Relaxed structures: Fm-3m Ar(100) on Pbca HfO2(010)

2 cells of Ar(100) on 1 of HfO2(010), with [010] along [100]; the film is strained by +0.7% and −2.7% in the plane and +2.0% along its normal. The learned potential PET-MAD placed the film on the substrate, for up to three pairs of terminations. DFT then relaxed up to 6 Å on each side of the interface, with the rest of the substrate held and the rest of the film rigid, and the same atoms of each slab alone.

The interface (Ar14Hf16O32), relaxed in r2SCAN+rVV10:
62
Lattice="5.037 0 0 0 5.2138 0 0 0 51.84" pbc="T T F"
O 2.057 3.417 6.608
O 4.573 4.408 6.611
Hf 3.691 2.945 7.616
Hf 1.172 4.876 7.615
O 2.486 1.197 8.423
O 5.004 1.41 8.424
O 0.038 3.901 9.037
O 2.557 3.921 9.036
Hf 3.79 0.232 9.871
Hf 1.271 2.375 9.871
O 0.634 0.657 10.814
O 3.152 1.951 10.816
O 0.655 3.249 11.63
O 3.173 4.573 11.63
Hf 3.807 2.79 12.571
Hf 1.288 5.031 12.571
O 5.025 1.242 13.485
O 2.506 1.365 13.485
O 2.531 3.849 13.954
O 0.012 3.972 13.954
Hf 3.749 0.183 14.868
Hf 1.23 2.424 14.868
O 1.856 0.645 15.801
O 4.375 1.962 15.801
O 1.856 3.252 16.621
O 4.375 4.569 16.621
Hf 3.749 2.79 17.555
Hf 1.23 5.031 17.555
O 2.531 1.242 18.469
O 0.012 1.365 18.469
O 5.025 3.849 18.937
O 2.506 3.972 18.937
Hf 3.807 0.183 19.851
Hf 1.288 2.424 19.851
O 0.665 0.638 20.785
O 3.183 1.967 20.787
O 0.643 3.26 21.607
O 3.16 4.558 21.604
Hf 3.793 2.834 22.55
Hf 1.276 4.989 22.548
O 0.042 1.291 23.381
O 2.564 1.313 23.385
O 2.492 3.802 23.988
O 5.01 4.023 23.983
Hf 3.704 0.339 24.826
Hf 1.183 2.275 24.798
O 2.034 0.792 25.791
O 4.555 1.843 25.781
Ar 4.446 4.481 27.739
Ar 1.961 2.012 28.856
Ar 4.49 2.022 31.525
Ar 1.975 4.628 31.488
Ar 1.979 2.039 34.196
Ar 4.497 4.646 34.196
Ar 4.497 2.039 36.836
Ar 1.979 4.646 36.836
Ar 1.979 2.039 39.476
Ar 4.497 4.646 39.476
Ar 4.492 2.033 42.3
Ar 1.974 4.639 42.3
Ar 1.96 2.012 45.07
Ar 4.479 4.619 45.07

The strained slab of Fm-3m Ar(100) alone (Ar14), relaxed in r2SCAN+rVV10:
14
Lattice="5.037 0 0 0 5.2138 0 0 0 30.24" pbc="T T F"
Ar 1.968 2.057 6.908
Ar 4.478 4.663 6.929
Ar 4.495 2.076 9.697
Ar 1.978 4.677 9.694
Ar 1.995 2.077 12.458
Ar 4.513 4.684 12.458
Ar 4.513 2.077 15.098
Ar 1.995 4.684 15.098
Ar 1.995 2.077 17.737
Ar 4.513 4.684 17.737
Ar 4.508 2.07 20.562
Ar 1.99 4.677 20.562
Ar 1.977 2.05 23.332
Ar 4.495 4.657 23.332
